Relaxed point defects in Mg4Te3S (Pmm2)

Each is one defect in a periodic cell, named by the atoms that it adds and removes. Nearby atoms may have rearranged, and its site needn't be the most stable one. Unless it was free, the lattice is the bulk crystal's, which may come from another functional.

One interstitial Ne atom (Mg32NeS8Te24), relaxed in r2SCAN+rVV10 with the lattice free:
65
Lattice="-8.8324 -8.8964 0 -8.8324 8.8964 0 26.497 0 -12.3794" pbc="T T T"
Mg 13.257 -4.455 -12.07
Mg 17.672 -4.455 -12.07
Mg 13.257 4.43 -12.07
Mg 17.672 4.43 -12.07
S 11.048 -4.46 -10.826
S 15.465 -4.463 -10.822
Te 15.465 -0.012 -10.771
S 11.048 4.436 -10.826
S 15.465 4.439 -10.822
Te 6.632 -0.012 -10.721
Te 11.082 -0.012 -10.746
Te 19.847 -0.012 -10.746
Mg 11.051 -6.46 -9.371
Mg 6.632 -2.458 -9.358
Mg 11.046 -2.461 -9.371
Mg 15.465 -2.451 -9.379
Mg 6.632 2.433 -9.358
Mg 11.046 2.437 -9.371
Mg 15.465 2.426 -9.379
Mg 11.051 6.435 -9.371
Te 8.842 -6.541 -7.714
Te 4.42 -2.366 -7.699
Te 8.845 -2.366 -7.699
Te 13.255 -2.38 -7.714
Te 4.42 2.342 -7.699
Te 8.845 2.342 -7.699
Te 13.255 2.355 -7.714
Te 8.842 6.517 -7.714
Mg 0.034 -0.012 -6.302
Mg 4.422 -0.012 -6.259
Mg 8.842 -0.012 -6.259
Mg 13.231 -0.012 -6.302
Mg 0.011 -4.461 -5.873
Mg 4.421 -4.46 -5.873
Mg 0.011 4.437 -5.873
Mg 4.421 4.435 -5.873
Te -2.2 -0.012 -4.687
S -2.2 -4.468 -4.633
S 2.216 -4.46 -4.629
Te -6.612 -0.012 -4.592
Te 2.212 -0.012 -4.592
Te 6.632 -0.012 -4.593
S -2.2 4.444 -4.633
S 2.216 4.436 -4.629
Mg -2.2 -6.479 -3.187
Mg -6.623 -2.447 -3.186
Mg -2.2 -2.449 -3.21
Mg 2.222 -2.447 -3.186
Mg -6.623 2.423 -3.186
Mg -2.2 2.425 -3.21
Mg 2.222 2.423 -3.186
Mg -2.2 6.454 -3.187
Ne -2.2 -0.012 -1.568
Te -4.404 -6.562 -1.518
Te -8.829 -2.359 -1.518
Te -4.427 -2.372 -1.512
Te 0.027 -2.372 -1.512
Te -8.829 2.334 -1.518
Te -4.427 2.347 -1.512
Te 0.027 2.347 -1.512
Te -4.404 6.538 -1.518
Mg -13.231 -0.012 -0.071
Mg -8.834 -0.012 -0.071
Mg -17.615 -0.012 -0.014
Mg -4.45 -0.012 -0.014
